Crystal record: SnHg4SeTe4 (Imm2)

This crystal was modelled from CdZn4SeTe4 (Imm2; itself a constructed crystal) by replacing Zn by Hg, then replacing Cd by Sn.

Our DFT code relaxed the cell in r2SCAN, with our DFT code's soft PAW datasets, plane waves to 500 eV, Gaussian smearing of 0.02 eV. A copy was also relaxed with the hybrid HSE06 (our DFT code) and PBEsol (our DFT code).

Computing times, on virtual CPUs of a shared AMD EPYC server
Method | k-points | One run
r2SCAN (our DFT code) | 6×6×6 | 1.9 min on 2 CPUs
r2SCAN (VASP) | 6×6×6 | not given
PBEsol (our DFT code) | 6×6×6 | 2.2 min on 1 CPU
r2SCAN+rVV10 (our DFT code) | 6×6×6 | 76 s on 2 CPUs
HSE06 (our DFT code) | 4×4×4 | 1.9 min on 6 CPUs
HISS+SOC (our DFT code) | 4×4×4 | 4.5 min on 16 CPUs
One run is the wall time to compute the 10-atom cell from scratch, at fixed geometry with those k-points, plus any analysis of its bands, orbitals and charges, which differs between methods. Semilocal runs correct the energies, forces and stresses of HSE06 (our DFT code) and HISS+SOC (our DFT code) for a coarse k-mesh, and a single run's time leaves them out.

A machine-learned potential finds that this structure, once disturbed, distorts and gains at least 6 meV per atom. Spin-orbit coupling is left out of the properties listed below, though the crystal holds Hg and Te. The HSE06 k-mesh is coarse, which can put its gap about 0.1 eV off.

The crystal is orthorhombic (Imm2). Its primitive cell in POSCAR format:
SnHg4SeTe4
1.0
0 -4.678 0
0 0 6.6409
-11.6177 2.339 3.3205
Hg Se Sn Te
4 1 1 4
Direct
0.7988 0.243 0.5976
0.2012 0.8406 0.4024
0.6036 0.4264 0.2072
0.3964 0.6336 0.7928
0.5 0.7299 0
0 0.9763 0
0.8988 0.3875 0.7975
0.1012 0.185 0.2025
0.6994 0.593 0.3987
0.3006 0.9917 0.6013

Property | Method and value
Band gap (eV) | r2SCAN gives 0.31, HSE06 gives 0.63, PBEsol gives 0.14
Formation energy (eV/atom) | r2SCAN gives −0.158, HSE06 gives −0.224, PBEsol gives −0.115
Volume per atom (Å³) | r2SCAN gives 36.09, HSE06 gives 36.04, PBEsol gives 35.07
Harmonic-mean electron mass (m_e) | r2SCAN gives 0.282
Harmonic-mean hole mass (m_e) | r2SCAN gives 1.54, HSE06 gives 1.48

In r2SCAN the gap is indirect; the valence edge is mainly Te p, Se p and Sn s.

At 0 K, PBEsol finds a vibration that is very soft or unstable.